Relaxed point defects in IrP3O9 (P-6c2)

Each is one defect in a periodic cell, named by the atoms that it adds and removes. Nearby atoms may have rearranged, and its site needn't be the most stable one. Unless it was free, the lattice is the bulk crystal's, which may come from another functional.

One interstitial H atom (HIr6O54P18, charge +1), loosely relaxed in r2SCAN+rVV10:
79
Lattice="-9.8333 -5.6773 0 0 -11.3546 0 -6.5556 0 9.3442" pbc="T T T"
H -1.48 -9.992 0.236
O -1.023 -9.336 0.854
O -7.426 -9.192 0.865
O -4.09 -3.418 0.865
O -7.412 -6.147 1.097
O -0.802 -6.128 1.121
O -4.033 -11.739 1.159
O -4.856 -7.679 1.182
O -1.502 -1.877 1.16
O -8.242 -13.358 1.265
P -7.12 -9.73 2.224
O -4.681 -5.378 2.205
O -8.92 -4.588 2.23
P -3.833 -4.049 2.197
P -10.405 -15.5 2.297
O -6.093 -12.685 2.268
O -7.976 -11.053 2.343
O -5.615 -10.24 2.308
O -2.787 -7.001 2.335
O -2.32 -4.55 2.271
P -7.667 -12.614 2.421
P -11.427 -11.624 2.37
P -4.893 -11.637 2.373
P -4.361 -6.931 2.371
P -8.137 -5.986 2.372
O -11.246 -16.774 2.544
P -10.898 -7.019 2.473
O -9.331 -7.031 2.478
O -10.651 -14.403 3.228
O -7.402 -8.86 3.395
O -4.178 -3.28 3.421
O -4.215 -11.685 3.7
O -10.713 -11.626 3.684
O -11.359 -7.614 3.745
O -4.751 -7.4 3.731
O -7.396 -5.908 3.66
O -8.01 -13.097 3.794
Ir -9.858 -13.208 4.682
Ir -6.554 -7.495 4.666
Ir -3.349 -1.903 4.679
O -11.664 -13.282 5.65
O -12.361 -9.171 5.63
O -5.654 -9.049 5.631
O -8.364 -7.522 5.619
O -9.039 -3.508 5.569
O -5.146 -1.946 5.635
O -12.386 -6.14 5.905
O -5.808 -6.117 5.964
O -9.248 -11.942 6.131
O -7.498 -10.279 6.786
O -5.144 -11.1 6.906
P -5.979 -9.771 6.886
P -8.749 -6.956 6.944
P -9.278 -4.065 6.938
P -5.464 -1.309 6.945
P -11.999 -12.657 6.968
O -11.707 -11.096 6.971
P -12.555 -9.775 6.975
O -10.317 -7.033 7.013
O -8.433 -5.4 7.049
O -10.787 -4.577 7.009
O -13.576 -12.741 7.089
P -8.205 -11.646 7.133
O -14.06 -10.287 7.135
P -11.512 -5.977 7.096
O -7.043 -1.357 7.066
P -14.768 -11.69 7.16
O -8.91 -3.235 8.116
O -15.569 -14.789 8.208
O -11.426 -13.236 8.21
O -12.146 -9.004 8.182
O -14.75 -7.575 8.189
O -8.222 -7.641 8.164
O -15.425 -11.762 8.511
O -12.138 -6.009 8.45
O -8.714 -11.499 8.554
Ir -9.744 -13.176 9.343
Ir -13.065 -7.595 9.329
Ir -6.566 -7.62 9.333

One interstitial H atom (HIr6O54P18, charge -1), loosely relaxed in r2SCAN+rVV10:
79
Lattice="-9.8333 -5.6773 0 0 -11.3546 0 -6.5556 0 9.3442" pbc="T T T"
Ir -6.461 -7.563 0.049
Ir -9.974 -13.554 0.259
O -3.951 -3.531 0.795
O -7.394 -9.108 1.016
O -4.634 -7.447 0.973
O -1.393 -1.974 1.038
O -8.111 -13.328 1.094
H -3.004 -10.077 1.055
O -10.652 -11.85 1.184
O -3.932 -11.8 1.229
O -2.659 -9.236 1.414
O -6.911 -6.324 1.523
O -10.881 -16.594 1.572
P -10.935 -14.969 1.746
P -10.755 -6.706 2.126
O -5.59 -10.262 2.243
O -8.501 -4.47 2.186
P -3.724 -3.99 2.201
P -7.62 -12.69 2.342
O -6.031 -12.715 2.265
O -7.938 -11.119 2.317
P -7.116 -9.768 2.32
O -9.22 -6.932 2.271
P -4.38 -6.858 2.324
P -4.86 -11.642 2.394
O -4.611 -5.271 2.409
O -2.218 -4.498 2.384
P -11.402 -11.614 2.458
O -2.808 -6.896 2.55
P -8.002 -5.823 2.46
O -10.795 -14.588 3.206
O -4.058 -3.026 3.277
O -4.956 -7.54 3.504
O -11.396 -6.926 3.467
O -7.397 -9.096 3.616
O -8.009 -13.231 3.674
O -10.62 -11.67 3.73
O -4.247 -11.597 3.759
O -7.53 -5.996 3.899
Ir -9.852 -13.379 4.562
Ir -13.04 -7.439 4.622
Ir -6.567 -7.534 4.721
O -12.328 -9.18 5.495
O -9.042 -3.696 5.483
O -11.614 -13.344 5.644
O -5.582 -6.041 5.683
O -5.566 -8.971 5.866
O -12.292 -6.04 5.885
O -4.796 -2.068 5.887
O -9.139 -12.1 5.962
O -8.172 -7.667 5.983
O -7.458 -10.401 6.654
P -11.963 -12.656 6.927
O -11.694 -11.081 6.859
O -5.092 -11.139 6.912
P -12.574 -9.761 6.857
P -9.226 -4.11 6.904
O -6.941 -1.449 6.943
P -8.154 -11.773 7.008
P -5.994 -9.837 6.99
P -4.939 -6.071 7.034
O -13.531 -12.758 7.064
O -14.046 -10.33 7.132
O -10.307 -7.017 7.051
P -11.481 -5.946 7.123
O -10.734 -4.558 7.133
P -5.366 -1.342 7.062
P -8.729 -7.004 7.185
O -8.399 -5.437 7.169
O -12.218 -8.908 8.016
O -8.824 -3.148 7.968
O -11.397 -13.165 8.203
O -5.797 -6.34 8.205
O -8.722 -11.622 8.389
O -5.924 -9.368 8.404
O -14.843 -7.492 8.429
O -12.205 -5.973 8.425
O -8.431 -7.636 8.506
Ir -9.663 -1.861 9.299

One interstitial H atom (HIr6O54P18, atomic moments summing to 0.9 μB), loosely relaxed in r2SCAN+rVV10:
79
Lattice="-9.8333 -5.6773 0 0 -11.3546 0 -6.5556 0 9.3442" pbc="T T T"
Ir -6.531 -7.639 0.004
H -1.672 -10.515 0.276
O -1.403 -9.781 0.938
O -7.408 -9.202 0.961
O -4.119 -3.263 0.998
O -8.11 -13.233 1.138
O -4.127 -11.648 1.063
O -7.366 -6.15 1.114
O -0.795 -6.026 1.065
O -1.541 -1.641 1.138
O -4.892 -7.701 1.226
O -4.683 -5.353 2.112
O -9.004 -4.634 2.118
O -2.321 -4.527 2.232
P -3.829 -4.034 2.243
P -10.527 -15.606 2.281
P -11.417 -11.603 2.312
P -7.098 -9.726 2.324
O -2.796 -6.969 2.288
P -8.17 -5.984 2.344
O -6.056 -12.685 2.351
P -7.641 -12.624 2.397
P -4.871 -11.631 2.361
O -5.588 -10.233 2.429
O -9.302 -7.108 2.411
P -4.366 -6.898 2.365
O -7.937 -11.05 2.491
P -10.872 -7.052 2.515
O -11.134 -5.534 2.968
O -10.722 -14.422 3.13
O -7.369 -8.841 3.481
O -4.08 -11.767 3.612
O -10.713 -11.652 3.633
O -4.141 -3.424 3.569
O -8.058 -13.228 3.702
O -11.314 -7.884 3.658
O -7.472 -5.876 3.659
O -4.748 -7.285 3.754
Ir -9.892 -13.267 4.607
Ir -13.078 -7.627 4.67
Ir -6.559 -7.418 4.711
O -11.681 -13.28 5.619
O -9.106 -3.558 5.558
O -5.045 -1.901 5.639
O -12.073 -9.033 5.712
O -8.344 -7.492 5.687
O -5.641 -8.909 5.765
O -12.277 -6.097 5.793
O -9.204 -11.994 6.015
O -5.897 -6.038 6.031
O -7.498 -10.295 6.686
O -13.959 -10.197 6.771
P -12.023 -12.646 6.934
O -5.131 -11.069 6.86
P -5.995 -9.748 6.939
P -5.428 -1.277 6.935
O -13.594 -12.658 7.021
P -8.195 -11.659 7.032
O -11.64 -11.102 6.956
P -12.461 -9.758 6.953
O -10.323 -7.026 7.046
P -8.749 -6.945 7.018
P -9.307 -4.057 6.956
O -7.013 -1.352 7.022
P -14.749 -11.535 7.14
P -11.515 -5.981 7.068
O -8.457 -5.377 7.116
O -10.811 -4.568 7.099
O -8.935 -3.172 8.095
O -11.466 -13.263 8.175
O -8.278 -7.628 8.248
O -14.765 -7.548 8.2
O -15.671 -14.918 8.325
O -12.182 -9.108 8.267
O -8.767 -11.509 8.434
O -12.241 -6.066 8.368
O -15.228 -11.408 8.523
Ir -16.382 -13.256 9.341
Ir -9.788 -13.103 9.323
